Relaxed structures from a DFT study of these cases:
- a Si dangling bond (backed by two O and one Si) with Sb in place of the Si near the interface of SiO2 on Si(110)
- a Si dangling bond (backed by two O and one Si) near the interface of SiO2 on Si(110)

They can include metastable forms and reference structures, such as a clean host or a free molecule. Learned potentials proposed many of the starting structures, and made any amorphous part.

A periodic cell (H5O73SbSi151, charge +2), relaxed in r2SCAN:
230
Lattice="10.8886 0 0 0 11.5491 0 -0.1241 0.8352 31.0585" pbc="T T T"
Si 1.525 4.088 0.517
Si 1.507 0.312 0.59
Si 7.937 2.147 0.607
Si 7.968 6.076 0.633
Si 2.921 2.191 0.748
Si 2.877 6.033 0.668
Si 1.442 7.893 0.653
Si 2.735 9.859 0.685
Si 6.626 0.204 0.814
Si 6.678 4.128 0.835
Si 6.691 8.037 0.85
Si 8.083 9.924 0.789
Si 9.505 2.194 2.42
Si 0.038 4.102 2.419
Si 9.523 6.036 2.445
Si 0.025 0.285 2.478
Si 0.006 7.946 2.54
Si 9.545 9.905 2.612
Si 4.073 6.04 2.691
Si 3.991 9.88 2.68
Si 5.353 0.235 2.751
Si 4.054 2.203 2.777
Si 5.41 4.106 2.77
Si 5.393 7.984 2.773
Si 8.19 2.18 4.433
Si 8.195 6.029 4.448
Si 1.294 0.278 4.494
Si 1.288 4.122 4.459
Si 2.661 6.029 4.549
Si 1.297 7.96 4.524
Si 8.189 9.887 4.548
Si 6.815 0.266 4.567
Si 2.644 2.191 4.609
Si 6.835 4.119 4.594
Si 6.829 7.968 4.601
Si 2.644 9.881 4.574
Si 10.86 0.259 6.448
Si 9.495 2.193 6.408
Si 10.855 4.11 6.413
Si 9.494 6.047 6.425
Si 5.428 0.262 6.473
Si 4.054 2.198 6.49
Si 5.436 4.108 6.485
Si 4.054 6.04 6.459
Si 5.429 7.955 6.492
Si 10.859 7.954 6.466
Si 4.051 9.895 6.471
Si 9.503 9.894 6.488
Si 8.139 2.182 8.348
Si 1.335 0.273 8.38
Si 6.767 0.27 8.401
Si 2.702 2.187 8.406
Si 1.33 4.122 8.35
Si 6.771 4.12 8.412
Si 2.705 6.033 8.383
Si 8.134 6.035 8.357
Si 1.336 7.969 8.393
Si 6.764 7.971 8.427
Si 2.705 9.883 8.406
Si 8.135 9.882 8.402
Si 4.045 2.197 10.337
Si 9.493 2.196 10.279
Si -0.028 4.112 10.277
Si 5.415 4.111 10.334
Si 4.05 6.049 10.32
Si 9.492 6.052 10.287
Si -0.021 7.961 10.322
Si 9.497 9.894 10.322
Si -0.025 11.807 10.311
Si 5.414 11.808 10.327
Si 5.417 7.963 10.357
Si 4.044 9.897 10.352
Si 2.674 2.182 12.248
Si 8.136 2.186 12.208
Si 1.32 4.13 12.211
Si 2.691 6.042 12.235
Si 8.137 6.045 12.211
Si 6.775 11.814 12.243
Si 6.774 4.125 12.254
Si 1.32 7.974 12.271
Si 6.773 7.986 12.293
Si 2.689 9.887 12.286
Si 8.152 9.887 12.251
Si 1.312 11.814 12.256
Si 4.051 2.183 14.149
Si 9.502 2.198 14.118
Si -0.032 4.116 14.134
Si 4.066 6.067 14.146
Si 9.482 6.059 14.142
Si 5.397 4.103 14.167
Si -0.031 7.968 14.21
Si 5.406 7.984 14.224
Si 4.021 9.902 14.244
Si 9.485 9.893 14.198
Si -0.032 11.814 14.195
Si 5.408 11.809 14.157
Si 8.187 2.203 16.048
Si 1.449 4.105 15.964
Si 8.037 6.038 15.992
Si 2.71 6.058 16.045
Si 2.771 2.159 16.104
Si 6.738 4.095 16.092
Si 8.051 9.892 16.066
Si 1.313 11.852 16.137
Si 6.77 11.862 16.062
Si 1.299 7.97 16.181
Si 6.676 7.983 16.221
Si 2.667 9.902 16.203
Si 9.489 5.925 17.801
Si 0.164 4.166 17.866
Si 9.604 2.325 17.955
Si 3.973 6.004 18.021
Si 10.636 7.949 17.98
Si 9.4 9.966 17.963
Si 5.472 11.799 18.014
Si 4.114 2.178 18.059
Si 5.42 4.13 18.073
Si -0.061 11.817 18.077
Si 5.261 7.941 18.199
Si 3.99 9.993 18.19
O 8.605 5.538 19.148
H 3.195 2.142 19.234
O 8.565 2.785 19.151
O 0.993 4.285 19.289
O 2.966 6.019 19.314
O 6.482 11.698 19.307
O 6.367 4.181 19.424
O 8.557 10.046 19.387
O 0.822 11.577 19.435
O 6.093 7.673 19.609
O 3.147 10.367 19.554
Si 7.953 4.168 19.745
Si 1.867 5.278 20.249
Si 7.449 10.839 20.275
Si 1.786 10.682 20.403
Sb 10.697 7.918 20.645
O 1.186 9.265 20.846
O 0.942 6.367 20.976
Si 6.098 8.19 21.143
O 6.657 9.71 21.113
O 8.311 4.163 21.291
O 8.122 11.882 21.299
O 2.606 4.401 21.37
O 1.987 11.541 21.739
O 4.614 8.231 21.793
O 6.979 7.208 22.105
O 3.237 2.08 22.45
O 5.035 4.005 22.365
Si 3.446 3.68 22.52
Si 7.767 0.846 22.798
O 6.685 2.035 22.798
Si 8.769 4.618 22.755
O 9.198 6.193 22.819
Si 2.155 1.006 22.981
O 10.024 3.751 23.243
Si 8.085 7.28 23.307
O 0.8 1.764 23.444
Si 6.142 3.424 23.409
Si 4.435 8.352 23.403
O 9.127 1.283 23.52
O 8.411 8.871 23.466
O 7.426 4.384 23.645
O 7.077 11.192 23.591
O 3.176 9.266 23.78
Si 10.277 2.317 23.961
O 2.99 4.102 24.027
O 4.15 6.87 24.011
O 5.809 8.968 24.023
Si 7.227 9.732 24.214
O 2.699 11.76 24.283
O 0.764 10.088 24.627
O 5.374 3.272 24.838
H 0.314 9.251 24.764
Si 2.365 10.255 24.776
O 7.819 6.849 24.862
Si 3.922 3.812 25.334
Si 3.634 6.698 25.541
O 10.15 2.544 25.569
O 2.027 6.954 25.636
O 7.573 9.92 25.781
O 10.303 7.169 25.903
O 9.098 4.892 26.135
O 4.029 5.235 26.11
Si 8.827 6.484 26.082
H 6.677 0.718 26.303
O 3.254 2.692 26.277
O 2.839 9.999 26.31
O 4.389 7.849 26.38
Si 9.481 3.439 26.735
Si 0.822 7.023 26.705
Si 6.755 10.896 26.803
O 5.286 10.296 27
Si 4.063 9.273 27.076
O 8.138 2.801 27.394
O 8.162 7.046 27.441
O 1.383 1.29 27.562
Si 2.656 2.271 27.702
O 0.883 5.739 27.658
O 1.023 8.285 27.684
O 10.482 3.564 28.007
O 7.474 10.868 28.256
O 9.87 12.017 28.338
O 2.186 3.608 28.5
O 9.689 9.414 28.502
O 3.751 1.475 28.601
Si 0.805 4.445 28.594
O 3.844 8.88 28.639
O 7.395 4.952 28.727
Si 0.548 12.11 28.731
Si 7.465 3.353 28.757
Si 7.43 6.551 28.78
Si 0.364 9.166 28.844
O 5.943 2.837 28.853
O 5.92 7.137 28.869
O 1.117 10.601 28.929
Si 8.938 10.799 28.877
Si 4.76 7.979 29.623
Si 4.812 2.044 29.671
O 8.314 2.903 30.084
O 0.567 4.857 30.147
O 8.303 6.99 30.095
O 0.677 1.322 30.165
O 0.481 8.487 30.311
O 3.774 6.971 30.432
O 5.526 0.875 30.537
O 8.874 10.886 30.492
H 3.561 10.706 30.61
O 4.021 3.019 30.699
O 5.503 8.98 30.657
H 5.587 5.015 30.77

A periodic cell (H5O73SbSi151), relaxed in r2SCAN:
230
Lattice="10.8886 0 0 0 11.5491 0 -0.1241 0.8352 31.0585" pbc="T T T"
Si 1.525 4.095 0.525
Si 1.504 0.317 0.603
Si 7.929 2.157 0.616
Si 7.962 6.083 0.639
Si 2.868 6.044 0.676
Si 1.439 7.898 0.664
Si 2.726 9.868 0.696
Si 6.627 0.209 0.817
Si 2.91 2.199 0.756
Si 6.675 4.132 0.839
Si 8.073 9.928 0.798
Si 6.691 8.037 0.855
Si 9.502 2.198 2.424
Si 0.03 4.113 2.424
Si 9.522 6.039 2.446
Si 0.014 0.297 2.482
Si -0.004 7.958 2.543
Si 9.542 9.908 2.614
Si 4.071 6.04 2.694
Si 3.993 9.884 2.686
Si 5.348 0.248 2.751
Si 4.054 2.206 2.779
Si 5.401 4.118 2.773
Si 5.383 7.994 2.77
Si 8.184 2.193 4.441
Si 1.292 0.28 4.498
Si 1.286 4.124 4.465
Si 8.188 6.04 4.452
Si 1.297 7.963 4.524
Si 8.18 9.898 4.549
Si 6.816 0.268 4.566
Si 2.636 2.204 4.607
Si 6.835 4.119 4.59
Si 2.652 6.042 4.551
Si 6.828 7.969 4.594
Si 2.635 9.896 4.572
Si 10.853 0.272 6.447
Si 9.496 2.193 6.411
Si 10.847 4.123 6.416
Si 9.493 6.048 6.423
Si 5.421 0.274 6.468
Si 4.054 2.2 6.485
Si 5.43 4.12 6.481
Si 4.055 6.04 6.454
Si 5.422 7.967 6.485
Si 10.852 7.966 6.465
Si 4.052 9.896 6.463
Si 9.503 9.895 6.484
Si 8.13 2.195 8.346
Si 1.332 4.121 8.346
Si 1.34 0.27 8.372
Si 6.768 0.271 8.394
Si 2.697 2.198 8.4
Si 6.771 4.12 8.405
Si 2.701 6.043 8.38
Si 8.126 6.049 8.354
Si 1.341 7.967 8.383
Si 6.764 7.97 8.416
Si 2.702 9.894 8.398
Si 8.127 9.894 8.395
Si 4.048 2.195 10.326
Si 9.497 2.192 10.269
Si -0.036 4.124 10.269
Si 5.411 4.12 10.326
Si 4.053 6.046 10.31
Si 9.494 6.05 10.274
Si -0.023 7.969 10.311
Si 5.413 7.972 10.347
Si 4.049 9.893 10.337
Si 9.502 9.89 10.305
Si -0.03 11.816 10.296
Si 5.409 11.818 10.317
Si 2.667 2.194 12.231
Si 8.136 2.191 12.196
Si 1.319 4.129 12.199
Si 6.781 4.121 12.238
Si 2.688 6.049 12.225
Si 8.14 6.051 12.205
Si 8.153 9.892 12.234
Si 1.316 11.811 12.237
Si 6.782 11.807 12.225
Si 1.324 7.972 12.256
Si 6.779 7.98 12.274
Si 2.687 9.896 12.268
Si 4.056 2.177 14.123
Si 9.508 2.192 14.105
Si -0.033 4.119 14.124
Si 5.397 4.106 14.148
Si 4.073 6.063 14.13
Si 9.49 6.054 14.129
Si 5.406 11.818 14.134
Si -0.028 7.972 14.199
Si 5.406 7.989 14.207
Si 4.028 9.9 14.218
Si 9.49 9.887 14.175
Si -0.032 11.814 14.174
Si 1.457 4.097 15.95
Si 8.189 2.201 16.034
Si 8.046 6.039 15.987
Si 2.714 6.058 16.03
Si 8.052 9.902 16.047
Si 6.77 11.856 16.041
Si 2.773 2.159 16.077
Si 6.749 4.091 16.067
Si 1.319 11.846 16.116
Si 1.309 7.963 16.16
Si 6.684 7.98 16.197
Si 2.671 9.898 16.18
Si 0.168 4.171 17.845
Si 9.496 5.923 17.786
Si 9.616 2.321 17.935
Si 9.405 9.954 17.934
Si 4.12 2.175 18.03
Si 5.429 4.125 18.039
Si 3.987 5.996 17.997
Si 10.656 7.95 17.979
Si 5.467 11.796 17.992
Si -0.059 11.81 18.051
Si 5.267 7.938 18.171
Si 3.992 9.987 18.166
O 8.622 5.533 19.148
H 3.206 2.156 19.211
O 8.592 2.778 19.154
O 0.995 4.288 19.277
O 2.995 6.001 19.31
O 6.469 11.693 19.301
O 6.378 4.166 19.398
O 8.56 10.05 19.366
O 0.822 11.571 19.419
O 3.145 10.347 19.541
O 6.093 7.667 19.596
Si 7.961 4.161 19.724
Si 1.878 5.276 20.228
Si 7.449 10.834 20.249
Si 1.786 10.678 20.382
Sb 10.712 7.911 20.61
O 1.177 9.282 20.874
O 0.975 6.369 20.976
Si 6.105 8.185 21.123
O 6.669 9.703 21.105
O 8.283 4.158 21.284
O 8.114 11.877 21.288
O 2.604 4.386 21.358
O 1.998 11.555 21.715
O 4.624 8.228 21.787
O 6.98 7.205 22.099
O 5.034 4.002 22.362
O 3.241 2.079 22.467
Si 3.443 3.681 22.511
Si 8.759 4.606 22.741
Si 7.761 0.836 22.784
O 6.675 2.023 22.801
O 9.196 6.176 22.82
Si 2.151 1 22.969
O 10.015 3.736 23.224
Si 8.09 7.273 23.295
O 0.793 1.753 23.439
Si 6.137 3.415 23.405
Si 4.441 8.345 23.393
O 9.119 1.271 23.516
O 8.416 8.864 23.461
O 7.425 4.369 23.648
O 7.073 11.182 23.583
O 3.183 9.26 23.773
Si 10.268 2.309 23.953
O 2.986 4.111 24.019
O 4.148 6.866 24.006
O 5.812 8.959 24.024
Si 7.231 9.723 24.206
O 2.688 11.751 24.273
O 0.766 10.065 24.623
H 0.329 9.216 24.719
O 5.365 3.27 24.834
Si 2.366 10.244 24.768
O 7.819 6.849 24.854
Si 3.912 3.811 25.326
Si 3.628 6.699 25.535
O 10.138 2.545 25.559
O 2.022 6.96 25.631
O 7.582 9.917 25.772
O 10.299 7.172 25.9
O 9.097 4.894 26.13
O 4.021 5.234 26.103
Si 8.822 6.486 26.08
H 6.684 0.712 26.287
O 3.241 2.692 26.265
O 2.845 9.997 26.301
O 4.387 7.847 26.371
Si 9.475 3.44 26.734
Si 0.817 7.028 26.705
Si 6.763 10.892 26.794
O 5.292 10.291 26.979
Si 4.068 9.271 27.072
O 8.134 2.803 27.393
O 8.154 7.049 27.435
O 1.377 1.296 27.56
O 0.876 5.738 27.647
Si 2.652 2.275 27.7
O 1.02 8.288 27.683
O 10.483 3.567 27.999
O 7.478 10.869 28.245
O 9.868 12.022 28.342
O 2.185 3.618 28.484
O 9.691 9.42 28.489
O 3.753 1.482 28.589
Si 0.803 4.451 28.596
O 3.849 8.884 28.632
O 7.389 4.955 28.702
Si 0.547 12.116 28.737
O 5.932 2.846 28.842
Si 7.457 3.356 28.76
Si 7.424 6.554 28.783
Si 0.364 9.172 28.846
O 5.913 7.14 28.86
O 1.118 10.607 28.91
Si 8.938 10.801 28.882
Si 4.76 7.985 29.631
Si 4.806 2.053 29.674
O 8.305 2.909 30.081
O 0.569 4.867 30.142
O 8.3 6.985 30.09
O 0.681 1.329 30.163
O 0.477 8.501 30.31
O 3.767 6.982 30.43
O 5.528 0.887 30.53
O 8.867 10.877 30.491
O 5.512 8.991 30.645
H 3.544 10.705 30.613
O 4.002 3.024 30.688
H 5.591 5.029 30.766

A periodic cell (H5O73SbSi151), relaxed in HSE06:
230
Lattice="10.8886 0 0 0 11.5491 0 -0.1241 0.8352 31.0585" pbc="T T T"
Si 1.528 4.09 0.546
Si 1.512 0.312 0.64
Si 7.931 2.162 0.649
Si 2.869 6.043 0.693
Si 7.961 6.084 0.659
Si 1.443 7.897 0.691
Si 2.73 9.865 0.735
Si 6.623 0.217 0.846
Si 2.913 2.198 0.787
Si 8.062 9.931 0.817
Si 6.677 4.135 0.87
Si 6.687 8.035 0.877
Si 0.029 4.114 2.441
Si 0.012 0.296 2.507
Si 9.505 2.199 2.451
Si 9.521 6.039 2.465
Si -0.007 7.957 2.563
Si 9.541 9.908 2.627
Si 4.071 6.039 2.712
Si 3.996 9.883 2.718
Si 5.347 0.249 2.778
Si 4.059 2.208 2.804
Si 5.404 4.121 2.8
Si 5.381 7.992 2.792
Si 1.292 0.28 4.516
Si 8.184 2.194 4.461
Si 1.285 4.125 4.478
Si 8.189 6.04 4.467
Si 1.296 7.963 4.54
Si 6.82 0.268 4.585
Si 2.634 2.205 4.624
Si 6.838 4.12 4.611
Si 2.651 6.042 4.565
Si 6.83 7.968 4.609
Si 2.632 9.896 4.595
Si 8.181 9.897 4.561
Si 9.497 2.194 6.425
Si 10.846 4.124 6.426
Si 9.495 6.048 6.433
Si 5.421 0.274 6.48
Si 10.852 0.273 6.459
Si 4.055 2.201 6.495
Si 5.428 4.121 6.494
Si 4.055 6.041 6.462
Si 5.421 7.968 6.495
Si 10.852 7.966 6.476
Si 4.054 9.896 6.477
Si 9.505 9.895 6.494
Si 1.341 0.271 8.378
Si 6.768 0.271 8.401
Si 2.697 2.198 8.405
Si 8.129 2.196 8.352
Si 1.334 4.122 8.351
Si 6.772 4.121 8.411
Si 2.701 6.044 8.385
Si 8.125 6.049 8.358
Si 1.343 7.968 8.389
Si 6.765 7.971 8.422
Si 2.702 9.894 8.406
Si 8.125 9.894 8.399
Si 4.049 2.196 10.326
Si 9.498 2.193 10.27
Si -0.036 4.125 10.268
Si 5.41 4.121 10.327
Si 4.053 6.047 10.311
Si 9.495 6.051 10.273
Si -0.024 7.97 10.311
Si 5.413 7.973 10.35
Si 4.05 9.894 10.34
Si 9.502 9.891 10.305
Si -0.031 11.816 10.296
Si 5.409 11.819 10.319
Si 2.664 2.194 12.224
Si 8.134 2.191 12.191
Si 1.32 4.13 12.194
Si 6.782 4.123 12.232
Si 2.686 6.051 12.221
Si 8.14 6.052 12.198
Si 8.153 9.892 12.23
Si 1.317 11.81 12.231
Si 6.784 11.807 12.222
Si 1.324 7.973 12.251
Si 6.78 7.98 12.272
Si 2.686 9.896 12.265
Si 4.057 2.177 14.109
Si 9.511 2.192 14.092
Si -0.034 4.12 14.114
Si 5.394 4.107 14.133
Si 4.073 6.066 14.121
Si 9.491 6.056 14.117
Si 5.404 11.818 14.125
Si -0.028 7.972 14.19
Si 5.406 7.99 14.201
Si 4.028 9.899 14.212
Si 9.49 9.886 14.168
Si -0.034 11.814 14.162
Si 1.462 4.097 15.932
Si 8.19 2.201 16.016
Si 6.755 4.089 16.04
Si 8.043 6.041 15.966
Si 2.713 6.059 16.02
Si 8.048 9.902 16.034
Si 6.77 11.856 16.028
Si 2.775 2.158 16.058
Si 1.306 7.963 16.149
Si 1.322 11.847 16.096
Si 6.681 7.981 16.191
Si 2.666 9.898 16.166
Si 0.171 4.174 17.823
Si 9.494 5.92 17.76
Si 9.622 2.325 17.908
Si 9.402 9.963 17.919
Si 4.128 2.175 18.003
Si 5.441 4.118 18.007
Si 3.996 5.985 17.98
Si 10.643 7.952 17.957
Si -0.056 11.815 18.025
Si 5.465 11.791 17.976
Si 5.257 7.937 18.165
Si 3.983 9.989 18.153
O 8.608 2.775 19.133
O 8.625 5.522 19.119
H 3.217 2.168 19.184
O 0.992 4.293 19.256
O 3.021 5.958 19.298
O 6.459 11.681 19.287
O 6.39 4.152 19.362
O 8.566 10.071 19.353
O 0.825 11.589 19.392
O 3.136 10.357 19.523
O 6.07 7.67 19.594
Si 7.969 4.153 19.697
Si 1.881 5.268 20.209
Si 7.446 10.836 20.236
Si 1.772 10.687 20.358
Sb 10.713 7.905 20.578
O 1.154 9.29 20.823
O 0.993 6.386 20.93
Si 6.105 8.185 21.121
O 6.677 9.696 21.085
O 8.284 4.154 21.257
O 8.094 11.882 21.281
O 2.572 4.383 21.362
O 1.961 11.545 21.705
O 4.632 8.233 21.797
O 6.981 7.21 22.095
O 5 3.973 22.349
O 3.189 2.071 22.45
Si 3.409 3.666 22.506
Si 8.734 4.599 22.72
Si 7.738 0.824 22.78
O 6.655 2.011 22.802
O 9.181 6.164 22.805
Si 2.109 0.989 22.959
O 9.973 3.718 23.224
Si 8.089 7.266 23.293
O 0.752 1.735 23.437
Si 6.11 3.405 23.389
Si 4.448 8.345 23.401
O 9.087 1.256 23.526
O 8.418 8.854 23.458
O 7.388 4.374 23.607
O 7.053 11.162 23.564
O 3.206 9.278 23.776
Si 10.233 2.297 23.956
O 2.97 4.092 24.018
O 4.125 6.874 24.01
O 5.825 8.934 24.034
Si 7.236 9.714 24.2
O 2.661 11.752 24.262
O 0.782 10.036 24.641
H 0.361 9.182 24.732
O 5.351 3.266 24.823
Si 2.377 10.245 24.773
O 7.836 6.842 24.854
Si 3.901 3.805 25.321
Si 3.616 6.697 25.54
O 10.111 2.541 25.562
O 2.013 6.954 25.656
O 7.597 9.929 25.757
O 10.298 7.156 25.933
O 9.08 4.886 26.143
O 4.013 5.229 26.089
Si 8.818 6.478 26.094
H 6.674 0.71 26.281
O 3.242 2.692 26.274
O 2.875 10.006 26.3
O 4.38 7.836 26.379
Si 9.473 3.439 26.747
Si 0.816 7.03 26.735
Si 6.778 10.891 26.787
O 5.32 10.268 26.983
Si 4.085 9.265 27.076
O 8.145 2.805 27.433
O 8.141 7.039 27.446
O 1.396 1.295 27.598
Si 2.665 2.281 27.714
O 0.887 5.756 27.692
O 1.016 8.298 27.699
O 10.5 3.578 27.991
O 7.505 10.88 28.227
O 9.89 12.022 28.378
O 2.195 3.626 28.487
O 9.702 9.426 28.526
O 3.776 1.504 28.599
Si 0.813 4.452 28.612
O 3.87 8.884 28.636
O 7.397 4.957 28.733
Si 7.47 3.361 28.798
Si 7.424 6.552 28.803
Si 0.567 12.113 28.771
O 5.948 2.854 28.887
O 5.913 7.131 28.884
Si 0.373 9.176 28.873
O 1.133 10.604 28.939
Si 8.946 10.807 28.9
Si 4.763 7.983 29.647
Si 4.812 2.065 29.701
O 8.314 2.923 30.121
O 8.293 6.987 30.112
O 0.701 1.317 30.199
O 0.58 4.844 30.162
O 0.493 8.506 30.333
O 3.761 6.992 30.447
O 8.834 10.883 30.503
O 5.524 0.899 30.563
O 3.994 3.026 30.711
O 5.515 8.981 30.665
H 3.55 10.702 30.655
H 5.591 5.026 30.8
